Relaxed structures: Mo0.5W0.5S2 on MoSeS

In the stack, the two sheets are strained by up to about 3% to share a cell.

The stack (Mo41S83Se27W14), relaxed in r2SCAN+rVV10:
165
Lattice="16.8178 0 0 -8.4086 14.5639 0 0 0 23.7402" pbc="T T F"
Se 1.869 0 6.998
Se 7.474 0 6.999
Se 13.081 0 6.998
Se -0.934 1.618 6.998
Se 4.672 1.618 6.999
Se 10.278 1.618 6.999
Se 1.869 3.236 6.998
Se 7.475 3.236 6.999
Se 13.081 3.236 6.998
Se -0.934 4.855 6.998
Se 4.672 4.855 6.999
Se 10.278 4.855 6.999
Se -3.737 6.473 6.999
Se 1.869 6.473 6.999
Se 7.475 6.473 6.999
Se -0.934 8.091 6.999
Se 4.672 8.091 6.999
Se 10.278 8.091 6.999
Se -3.737 9.709 6.999
Se 1.869 9.709 6.999
Se 7.475 9.709 6.999
Se -6.54 11.328 6.999
Se -0.934 11.327 6.999
Se 4.672 11.328 6.999
Se -3.737 12.946 6.999
Se 1.869 12.946 6.999
Se 7.475 12.946 6.998
Mo 0 -0.001 8.692
Mo 5.606 -0.001 8.694
Mo 11.211 0.001 8.693
Mo 2.803 1.617 8.692
Mo 8.409 1.618 8.694
Mo 14.014 1.619 8.692
Mo 0.001 3.237 8.692
Mo 5.606 3.236 8.694
Mo 11.212 3.237 8.693
Mo -2.802 4.856 8.693
Mo 2.804 4.854 8.693
Mo 8.409 4.855 8.694
Mo 0.001 6.473 8.693
Mo 5.606 6.473 8.694
Mo 11.212 6.473 8.694
Mo -2.802 8.091 8.694
Mo 2.804 8.091 8.694
Mo 8.409 8.091 8.695
Mo -5.606 9.709 8.694
Mo 0.001 9.71 8.694
Mo 5.606 9.709 8.694
Mo -2.803 11.327 8.694
Mo 2.803 11.328 8.694
Mo 8.408 11.327 8.693
Mo -5.606 12.945 8.693
Mo 0 12.946 8.694
Mo 5.605 12.946 8.693
S 7.474 -0.001 10.219
S 13.078 0.002 10.214
S -0.935 1.619 10.211
S 4.672 1.615 10.217
S 10.277 1.62 10.217
S 1.871 3.234 10.213
S 7.475 3.236 10.219
S 13.081 3.24 10.214
S -0.931 4.856 10.213
S 4.673 4.853 10.218
S 10.278 4.857 10.218
S -3.735 6.475 10.217
S 1.872 6.472 10.217
S 7.475 6.473 10.221
S -0.932 8.092 10.218
S 4.672 8.091 10.219
S 10.277 8.092 10.219
S -3.737 9.709 10.219
S 1.869 9.71 10.219
S 7.472 9.709 10.219
S -0.934 11.327 10.22
S 4.669 11.328 10.217
S 10.276 11.326 10.217
S -3.738 12.943 10.218
S 1.867 12.947 10.219
S 7.471 12.945 10.214
S -6.541 14.561 10.213
S 2.115 0.52 13.627
S 10.519 0.514 13.621
S -0.894 1.556 13.628
S 7.52 1.558 13.622
S 4.512 2.6 13.622
S 12.925 2.595 13.626
S 1.512 3.641 13.628
S 9.917 3.636 13.621
S -1.498 4.677 13.626
S 6.919 4.68 13.621
S 3.91 5.72 13.622
S 12.323 5.717 13.624
S 0.91 6.759 13.624
S 9.316 6.757 13.618
S -2.098 7.798 13.62
S 6.319 7.8 13.621
S -5.093 8.839 13.621
S 3.311 8.838 13.619
S 0.312 9.879 13.62
S 8.719 9.879 13.62
S -2.696 10.92 13.619
S 5.722 10.919 13.623
S -5.691 11.962 13.623
S 2.711 11.958 13.62
S -0.287 13.001 13.622
S 8.119 12.999 13.626
S -3.296 14.042 13.62
S 5.12 14.038 13.626
Mo 0.305 0.169 15.183
W 8.725 0.171 15.18
Mo 5.71 1.21 15.18
W 14.131 1.21 15.182
Mo 11.115 2.249 15.181
W 2.719 2.253 15.181
Mo -0.297 3.29 15.183
W 8.124 3.292 15.18
Mo 5.109 4.331 15.181
W 13.529 4.331 15.182
W 2.117 5.374 15.181
Mo 10.515 5.37 15.18
Mo -0.898 6.411 15.181
W 7.524 6.413 15.179
W -3.888 7.453 15.18
Mo 4.509 7.451 15.18
W 1.517 8.493 15.18
Mo 9.915 8.491 15.18
Mo -1.497 9.532 15.179
W 6.924 9.533 15.18
W -4.488 10.574 15.18
Mo 3.909 10.571 15.18
W 0.917 11.613 15.179
Mo 9.315 11.612 15.181
Mo -2.098 12.653 15.179
W 6.324 12.654 15.182
W -5.089 13.696 15.181
Mo 3.308 13.692 15.181
S 2.115 0.517 16.738
S 10.519 0.516 16.739
S -0.894 1.556 16.74
S 7.52 1.557 16.737
S 4.512 2.597 16.74
S 12.926 2.598 16.738
S 1.514 3.638 16.737
S 9.918 3.638 16.739
S -1.495 4.677 16.739
S 6.919 4.678 16.737
S 3.911 5.718 16.74
S 12.326 5.719 16.738
S 0.913 6.759 16.738
S 9.317 6.758 16.739
S -2.095 7.798 16.739
S 6.319 7.799 16.737
S -5.093 8.839 16.737
S 3.31 8.838 16.739
S 0.313 9.88 16.737
S 8.717 9.879 16.74
S -2.695 10.92 16.738
S 5.719 10.92 16.737
S -5.694 11.96 16.737
S 2.71 11.959 16.739
S -0.287 13.001 16.737
S 8.116 13 16.74
S -3.296 14.04 16.739
S 5.118 14.041 16.738
